Tetragonal SrPtGa2Si from first principles

SrPtGa2Si was built from SrPtAl2Si (I4mm; itself a constructed crystal) by replacing Al by Ga.

r2SCAN: meta-GGA DFT (VASP), gave the structure
PET-MAD-S 1.6: machine-learned potential, relaxed for itself

Computing times, on virtual CPUs of a shared Intel Xeon server
Method | k-points | One run
r2SCAN (VASP) | 9×9×9 | not given
r2SCAN (GPAW) | 9×9×9 | 3.5 min on 2 CPUs
HLE17 (VASP) | 9×9×9 | not given
SCAN (GPAW) | 9×9×9 | 4 min on 2 CPUs
HSE06 (VASP) | 8×8×8 | not given
PET-MAD-S 1.6 | n/a | under 1 s on 1 CPU
One run is the wall time to compute the 5-atom cell from scratch, at fixed geometry with those k-points, plus any analysis of its bands, orbitals and charges, which differs between methods. HSE06 (VASP) takes its exact exchange from every second k-point along each axis.

The density of states is a broadened average over interpolated bands, and can be 20% or more from the value at the Fermi level itself. The k-mesh alone can make changes of about 3% in the density of states, so its trend here is hardly resolved.

data_SrPtGa2Si
_symmetry_space_group_name_H-M 'I4mm'
_symmetry_Int_Tables_number 107
_cell_length_a 4.315
_cell_length_b 4.315
_cell_length_c 10.63
_cell_angle_alpha 90
_cell_angle_beta 90
_cell_angle_gamma 90
loop_
_atom_site_label
_atom_site_fract_x
_atom_site_fract_y
_atom_site_fract_z
Ga1 0 0.5 0.2551
Si1 0 0 0.4053
Sr1 0 0 0.0006
Pt1 0 0 0.6298

Formation energy (eV/atom): r2SCAN gives −0.732, PET-MAD-S 1.6 gives −0.751
Volume per atom (Å³): r2SCAN gives 19.79, PET-MAD-S 1.6 gives 19.86
Bulk modulus (GPa): PET-MAD-S 1.6 gives 77
Density of states at E_F (states/eV per atom): r2SCAN gives 0.37

It has no band gap in r2SCAN. It has none in HSE06 either.

At 0 K, PET-MAD-S 1.6 finds no imaginary vibration in a supercell of 80 atoms.